Relaxed structures from a DFT study of these cases:
- solid Ga(C5H10NOS)3 (C5H10NOS has SMILES CCN(CC)C(=O)[S-]); molecular crystal, 2 formula units per primitive cell, hypothetical packing copied from the In analogue
- gaseous Ga(C5H10NOS)3 (C5H10NOS has SMILES CCN(CC)C(=O)[S-]); 2 formula units per primitive cell, hypothetical packing copied from the In analogue

They can include metastable forms, forms that only their symmetry keeps from distorting, and reference structures, such as a clean host or a free molecule. Many lattices were held, and may come from another functional.

The crystal (Ga(C5H10NOS)3), relaxed in rev-vdW-DF2 with the lattice free:
{"group": "P-1", "cell": {"a": 9.33, "b": 9.496, "c": 13.64, "alpha": 80.47, "beta": 78.48, "gamma": 64.7}, "sites": [["C", "2i", 0.0042, 0.7677, 0.3333], ["C", "2i", 0.0287, 0.7716, 0.0901], ["C", "2i", 0.0856, 0.9724, 0.2423], ["C", "2i", 0.1222, 0.6666, 0.4058], ["C", "2i", 0.153, 0.7363, 0.1587], ["C", "2i", 0.1534, 0.5101, 0.7959], ["C", "2i", 0.2694, 0.351, 0.9438], ["C", "2i", 0.3134, 0.7978, 0.8347], ["C", "2i", 0.34, 0.2497, 0.311], ["C", "2i", 0.3777, 0.3985, 0.9884], ["C", "2i", 0.4033, 0.1438, 0.75], ["C", "2i", 0.4169, 0.2901, 0.7704], ["C", "2i", 0.4332, 0.8299, 0.5956], ["C", "2i", 0.4358, 0.6787, 0.7637], ["C", "2i", 0.4788, 0.721, 0.5135], ["Ga", "2i", 0.0878, 0.2402, 0.2641], ["H", "2i", 0.01, 0.1072, 0.9447], ["H", "2i", 0.0457, 0.3031, 0.693], ["H", "2i", 0.0631, 0.6101, 0.4672], ["H", "2i", 0.0763, 0.6925, 0.0298], ["H", "2i", 0.0775, 0.2436, 0.8666], ["H", "2i", 0.0952, 0.1351, 0.6294], ["H", "2i", 0.1446, 0.4074, 0.9791], ["H", "2i", 0.1641, 0.7381, 0.4388], ["H", "2i", 0.1985, 0.6122, 0.1887], ["H", "2i", 0.227, 0.5738, 0.3676], ["H", "2i", 0.2348, 0.9016, 0.7921], ["H", "2i", 0.2361, 0.7472, 0.885], ["H", "2i", 0.2554, 0.7605, 0.1175], ["H", "2i", 0.3039, 0.8717, 0.6235], ["H", "2i", 0.305, 0.1739, 0.7065], ["H", "2i", 0.3052, 0.2234, 0.9578], ["H", "2i", 0.3443, 0.5253, 0.9744], ["H", "2i", 0.3652, 0.3676, 0.0701], ["H", "2i", 0.3732, 0.8353, 0.8806], ["H", "2i", 0.3752, 0.6285, 0.7274], ["H", "2i", 0.3824, 0.0758, 0.8208], ["H", "2i", 0.3928, 0.3197, 0.5165], ["H", "2i", 0.4089, 0.7839, 0.4516], ["H", "2i", 0.4344, 0.3598, 0.6997], ["H", "2i", 0.4513, 0.6185, 0.5424], ["H", "2i", 0.4591, 0.9332, 0.5669], ["H", "2i", 0.4739, 0.4173, 0.1958], ["H", "2i", 0.4784, 0.7436, 0.1911], ["H", "2i", 0.4841, 0.9313, 0.2931], ["H", "2i", 0.4955, 0.6619, 0.0432], ["N", "2i", 0.0832, 0.8317, 0.2444], ["N", "2i", 0.2756, 0.3909, 0.8345], ["N", "2i", 0.4818, 0.2483, 0.3177], ["O", "2i", 0.0004, 0.0642, 0.3116], ["O", "2i", 0.0321, 0.6013, 0.8525], ["O", "2i", 0.2682, 0.3207, 0.2332], ["S", "2i", 0.1489, 0.5533, 0.6667], ["S", "2i", 0.205, 0.0405, 0.1494], ["S", "2i", 0.2445, 0.1543, 0.4014]]}

A free molecule (15 C, 1 Ga, 30 H, 3 N, 3 O and 3 S atoms), relaxed in rev-vdW-DF2:
55
pbc="F F F"
H 5.911 0.4 1.248
H 4.325 -0.355 1.562
H 5.157 0.553 2.855
H 2.864 4.919 3.837
H 1.852 4.503 2.426
H 3.618 4.69 2.239
H -5.555 -0.974 2.622
H -3.917 -0.295 2.821
H -4.375 -1.795 3.676
H -2.071 -5.82 1.742
H -1.5 -4.679 0.495
H -3.25 -4.944 0.735
H -0.109 3.395 -5.398
H 0.998 2 -5.407
H 0.807 2.977 -3.925
H -2.044 -1.223 -4.897
H -1.523 -1.994 -3.372
H -0.885 -2.576 -4.934
H 4.879 2.681 1.484
H 4.035 1.74 0.231
H 3.953 2.657 3.734
H 2.191 2.49 3.882
H -4.591 -2.964 1.425
H -4.11 -1.453 0.615
H -3.049 -3.915 3.055
H -1.316 -3.65 2.774
H -1.579 2.237 -3.712
H -1.43 1.267 -5.192
H 0.809 -1.167 -3.709
H 0.342 -0.403 -5.247
O 1.908 0.732 0.468
O -1.967 -0.458 0.721
O 0.077 -0.485 -1.558
S 0.303 1.659 2.287
S 0.057 -1.956 1.342
S -0.749 1.948 -1.252
C 1.851 1.456 1.537
C -1.63 -1.595 1.241
C -0.329 0.562 -2.199
N 2.981 2.015 2.013
N -2.596 -2.431 1.671
N -0.405 0.525 -3.542
C 4.952 0.522 1.774
C 2.823 4.327 2.909
C -4.491 -1.229 2.739
C -2.28 -4.859 1.249
C 0.277 2.561 -4.793
C -1.191 -1.68 -4.372
C 4.249 1.795 1.307
C 2.995 2.842 3.219
C -4.004 -2.039 1.539
C -2.292 -3.728 2.274
C -0.871 1.666 -4.329
C -0.025 -0.702 -4.253
Ga -0.079 0.25 0.343

A free molecule (15 C, 1 Ga, 30 H, 3 N, 3 O and 3 S atoms), relaxed in rev-vdW-DF2:
55
pbc="F F F"
H 3.656 -1.271 4.64
H 2.004 -1.035 4.009
H 2.635 0.036 5.291
H 3.545 4.665 3.558
H 3.174 3.954 1.964
H 4.524 3.312 2.94
H -5.624 -1.947 -0.463
H -5.794 -2.483 1.227
H -4.203 -2.569 0.423
H -5.312 2.909 -1.431
H -3.864 2.88 -0.388
H -5.46 2.438 0.281
H -0.312 -4.333 -3.589
H -0.227 -2.881 -4.621
H -0.963 -2.781 -2.995
H 4.058 -1.974 -3.744
H 3.989 -0.351 -3
H 4.232 -0.521 -4.76
H 4.355 0.931 3.642
H 3.686 -0.141 2.389
H 2.843 2.533 4.686
H 1.524 3.167 3.681
H -5.713 0.027 1.142
H -4.288 -0.612 1.987
H -5.497 0.408 -1.256
H -3.895 0.874 -1.877
H 1.245 -3.255 -1.929
H 2.017 -3.382 -3.528
H 1.863 0.152 -4.23
H 1.908 -1.447 -5.001
O 1.547 0.065 1.401
O -1.876 0.824 -0.648
O 0.346 -1.265 -0.994
S 0.373 2.381 1.482
S -1.739 -0.709 1.439
S 1.247 1.007 -1.842
C 1.556 1.219 1.983
C -2.585 0.153 0.203
C 1.004 -0.702 -1.954
N 2.472 1.466 2.941
N -3.927 0.159 0.086
N 1.458 -1.457 -2.972
C 2.9 -0.516 4.376
C 3.505 3.725 2.987
C -5.124 -1.975 0.517
C -4.815 2.374 -0.608
C -0.157 -3.243 -3.583
C 3.709 -0.939 -3.886
C 3.44 0.423 3.299
C 2.539 2.744 3.647
C -4.794 -0.568 1.012
C -4.556 0.921 -1.001
C 1.198 -2.902 -2.968
C 2.198 -0.887 -4.096
Ga -0.026 0.401 0.131
